Computed properties of Nb2PtAl3 (Cmmm)

This crystal was derived from Ti2PtAl3 (Cmmm; itself a constructed crystal) by replacing Ti by Nb.

How was it computed?
r2SCAN: meta-GGA DFT (our DFT code), gave the structure
HSE06: hybrid DFT (our DFT code), relaxed for itself
PBEsol: plane-wave DFT (our DFT code), relaxed for itself
PET-OMat-S: machine-learned potential, relaxed for itself

Computing times, on virtual CPUs of a shared AMD EPYC server
Method | k-points | One run
r2SCAN (our DFT code) | 10×10×9 | 54 s on 1 CPU
PBEsol (our DFT code) | 10×10×9 | 54 s on 1 CPU
r2SCAN+SOC (our DFT code) | 10×10×9 | 62 s on 2 CPUs
TM (VASP) | 10×10×9 | not given
HSE06 (our DFT code) | 8×8×7 | 41 s on 4 CPUs
PET-OMat-S | n/a | under 1 s on 1 CPU
PBEsol+DMFT (w2dynamics) | 10×8×10 | not given
One run is the wall time to compute the 6-atom cell from scratch, at fixed geometry with those k-points, plus any analysis of its bands, orbitals and charges, which differs between methods. DMFT's k-points and times are for primitive cells, which can have fewer atoms, and one run covers its bands and all the iterations of its loop.

HSE06 tends to make a metal's bands too wide and its moments too large, so a GGA is often nearer to measurement. The density of states is a broadened average over interpolated bands, and can be 20% or more from the value at the Fermi level itself.

Where are the atoms?
The crystal is orthorhombic (Cmmm). Its primitive cell in JSON:
{"lattice_angstrom": [[1.8154, -6.1318, 0.0], [1.8154, 6.1318, 0.0], [0.0, 0.0, 4.2843]], "species": ["Al", "Al", "Al", "Nb", "Nb", "Pt"], "fractional": [[0.0, 0.0, 0.0], [0.8386, 0.1614, 0.5], [0.1614, 0.8386, 0.5], [0.6673, 0.3327, 0.0], [0.3327, 0.6673, 0.0], [0.5, 0.5, 0.5]]}

What does the calculation predict?
Property | r2SCAN | HSE06 | PBEsol | PET-OMat-S
Formation energy (eV/atom) | −0.629 | −0.690 | −0.573 | −0.566
Volume per atom (Å³) | 15.90 | 15.81 | 15.69 | 16.14
Bulk modulus (GPa) | n/a | 169 | 168 | 150
Density of states at E_F (states/eV per atom) | 0.32 | 0.22 | 0.32 | n/a
Shear modulus (GPa) | n/a | 84 | 80 | 67
Debye temperature from elasticity (K) | n/a | 427 | 415 | 383
Highest phonon at Γ (cm⁻¹) | 344 | 344 | 340 | 334

It has no band gap in r2SCAN, and the states at the Fermi level are mainly Nb d. It has none in HSE06 either. Dynamical mean-field theory (PBEsol+DMFT in w2dynamics; U = 3 eV and J = 0.48 eV on Nb d) describes the paramagnet at 600 K. Such results depend on U and J. The paramagnet is a Fermi liquid. It has a mass enhancement of 1.1 and no large unscreened d moment.

What is known of its stability?
At 0 K, r2SCAN finds no imaginary vibration at the zone centre.